Relaxed point defects in KAgLa2Te4 (P21/c)

Each is one defect in a periodic cell, named by the atoms that it adds and removes. Nearby atoms may have rearranged, and its site needn't be the most stable one. Unless it was free, the lattice is the bulk crystal's, which may come from another functional.

La in place of one Ag atom (Ag7K8La17Te32, charge +2), relaxed in r2SCAN+rVV10:
64
Lattice="1.3622 9.2936 -7.942 1.3622 -9.2936 -7.942 -15.5337 0 -0.0122" pbc="T T T"
Te -11.194 0.868 -15.072
La -1.409 -1.047 -14.397
K -5.408 1.181 -13.886
La -9.503 -1.262 -13.184
Te 0.37 -3.316 -12.951
Te 0.437 1.165 -12.869
Ag -12.414 -3.593 -12.363
Te -3.39 3.473 -12.237
Te -3.447 -1.076 -12.033
Te -8.11 1.162 -11.694
Te -8.047 -3.566 -11.598
Ag 0.948 3.52 -11.446
Te -11.865 -1.182 -11.015
Te -11.787 3.474 -10.873
La -2.039 5.781 -10.599
La -1.799 -3.393 -10.512
La -1.76 1.264 -10.509
K -6.024 3.434 -9.955
K -6.044 -5.755 -9.887
K -6.061 -1.129 -9.878
La -10.351 -3.53 -9.333
La -10.303 1.086 -9.327
La -9.986 5.67 -9.34
Te -0.239 -5.709 -8.925
Te -0.282 -1.075 -8.888
Te -0.212 3.696 -8.887
La -13.563 7.644 -8.714
Ag -13.03 -1.198 -8.461
Te -4.117 -8.008 -8.195
Te -3.994 -3.411 -8.179
Te -4.002 1.227 -8.216
Te -4.134 5.835 -8.161
Te -8.787 -5.83 -7.658
Te -8.722 -1.208 -7.741
Te -8.673 3.37 -7.671
Te -8.708 8.105 -7.657
Ag 0.198 -8.062 -7.491
Ag 0.257 1.315 -7.435
Te -12.598 -3.571 -7.019
Te -12.471 1.125 -6.942
Te -12.327 5.566 -6.91
La -2.451 -5.743 -6.57
La -2.499 -1.059 -6.553
La -2.481 3.564 -6.576
K -6.697 -3.481 -6.023
K -6.68 1.156 -5.996
K -6.775 5.858 -5.928
La -10.898 -1.259 -5.466
La -11.069 -5.868 -5.391
La -10.833 3.319 -5.264
Te -0.946 1.232 -4.885
Te -1.019 -3.348 -4.827
Ag -13.764 -3.551 -4.477
Te -4.77 -1.098 -4.266
Te -4.785 3.677 -4.298
Te -9.376 -3.599 -3.823
Te -9.323 1.023 -3.725
Ag -0.389 3.638 -3.531
Te -13.018 -1.196 -3.077
Te -13.132 3.348 -2.999
La -3.351 1.406 -2.714
K -7.381 -1.19 -1.984
La -11.471 1.144 -1.392
Te -2.25 -0.981 -1.019

La in place of one Ag atom (Ag7K8La17Te32, charge +1, atomic moments summing to 0.5 μB), relaxed in r2SCAN+rVV10:
64
Lattice="1.3622 9.2936 -7.942 1.3622 -9.2936 -7.942 -15.5337 0 -0.0122" pbc="T T T"
Te -11.165 0.904 -15.058
La -1.384 -1.059 -14.421
K -5.415 1.173 -13.887
La -9.532 -1.267 -13.176
Te 0.371 -3.327 -12.937
Te 0.419 1.167 -12.873
Ag -12.389 -3.6 -12.314
Te -3.393 3.481 -12.23
Te -3.44 -1.088 -12.055
Te -8.1 1.15 -11.692
Te -8.038 -3.56 -11.59
Ag 0.94 3.528 -11.45
Te -11.871 -1.177 -10.984
Te -11.812 3.432 -10.927
La -2.018 5.798 -10.593
La -1.798 -3.4 -10.514
La -1.771 1.258 -10.512
K -6.043 -5.765 -9.9
K -6.064 -1.131 -9.895
K -6.064 3.457 -9.949
La -10.339 -3.53 -9.321
La -10.289 1.105 -9.314
La -10.171 5.726 -9.342
Te -0.25 -5.72 -8.923
Te -0.285 -1.079 -8.89
Te -0.229 3.675 -8.893
La -13.449 7.642 -8.753
Ag -13.02 -1.204 -8.432
Te -4.121 -8.021 -8.198
Te -4.003 -3.414 -8.182
Te -4.01 1.233 -8.218
Te -4.13 5.83 -8.165
Te -8.705 -1.21 -7.751
Te -8.759 -5.828 -7.666
Te -8.69 3.38 -7.692
Te -8.735 8.1 -7.646
Ag 0.218 -8.074 -7.485
Ag 0.275 1.31 -7.431
Te -12.589 -3.578 -7.012
Te -12.461 1.13 -6.949
Te -12.382 5.57 -6.838
La -2.46 -5.75 -6.572
La -2.504 -1.059 -6.558
La -2.477 3.564 -6.572
K -6.716 -3.484 -6.009
K -6.697 1.168 -6.012
K -6.793 5.833 -5.953
La -11.031 -5.854 -5.378
La -10.864 -1.27 -5.437
La -10.832 3.344 -5.29
Te -1.021 -3.356 -4.855
Te -0.951 1.229 -4.889
Ag -13.751 -3.528 -4.453
Te -4.781 -1.097 -4.273
Te -4.774 3.659 -4.292
Te -9.382 -3.603 -3.798
Te -9.298 1.041 -3.724
Ag -0.369 3.629 -3.519
Te -13.027 -1.085 -3.193
Te -13.126 3.338 -2.962
La -3.337 1.372 -2.695
K -7.41 -1.211 -1.981
La -11.453 1.141 -1.404
Te -2.193 -1.006 -1.018
